Relaxed crystal structures

Cd2SiO4 (Pnma), relaxed in HSE06:
{"group": "Pnma", "cell": {"a": 10.903, "b": 7.427, "c": 5.425}, "sites": [["Cd", "8d", 0.1464, 0.0003, 0.1982], ["Si", "4c", 0.3997, 0.25, 0.1963], ["O", "4c", 0.045, 0.25, 0.23], ["O", "4c", 0.38, 0.25, 0.8977], ["O", "8d", 0.1635, 0.5683, 0.8076]]}

Cd2SiO4 (Pnma), relaxed in r2SCAN:
{"group": "Pnma", "cell": {"a": 10.808, "b": 7.484, "c": 5.37}, "sites": [["Cd", "8d", 0.145, 0.0002, 0.1933], ["Si", "4c", 0.401, 0.25, 0.1889], ["O", "4c", 0.0467, 0.25, 0.2296], ["O", "4c", 0.3831, 0.25, 0.8866], ["O", "8d", 0.1622, 0.5678, 0.7975]]}

Zn2SnO4 (Pnma), relaxed in HSE06:
{"group": "Pnma", "cell": {"a": 11.419, "b": 6.73, "c": 5.38}, "sites": [["Zn", "8d", 0.1694, 0.001, 0.1702], ["Sn", "4c", 0.4175, 0.25, 0.1745], ["O", "4c", 0.0829, 0.25, 0.246], ["O", "4c", 0.3908, 0.25, 0.8151], ["O", "8d", 0.1713, 0.527, 0.808]]}

Cd2GeO4 (Pnma), relaxed in HSE06:
{"group": "Pnma", "cell": {"a": 11.181, "b": 7.525, "c": 5.537}, "sites": [["Cd", "8d", 0.1502, 0.0005, 0.189], ["Ge", "4c", 0.4035, 0.25, 0.187], ["O", "4c", 0.055, 0.25, 0.2329], ["O", "4c", 0.3825, 0.25, 0.8729], ["O", "8d", 0.1639, 0.5578, 0.8026]]}

Zn2GeO4 (Pnma), relaxed in HSE06:
{"group": "Pnma", "cell": {"a": 10.678, "b": 6.745, "c": 5.207}, "sites": [["Zn", "8d", 0.1602, 0.0005, 0.1749], ["Ge", "4c", 0.4103, 0.25, 0.1769], ["O", "4c", 0.0685, 0.25, 0.2391], ["O", "4c", 0.388, 0.25, 0.8429], ["O", "8d", 0.1662, 0.5413, 0.8019]]}
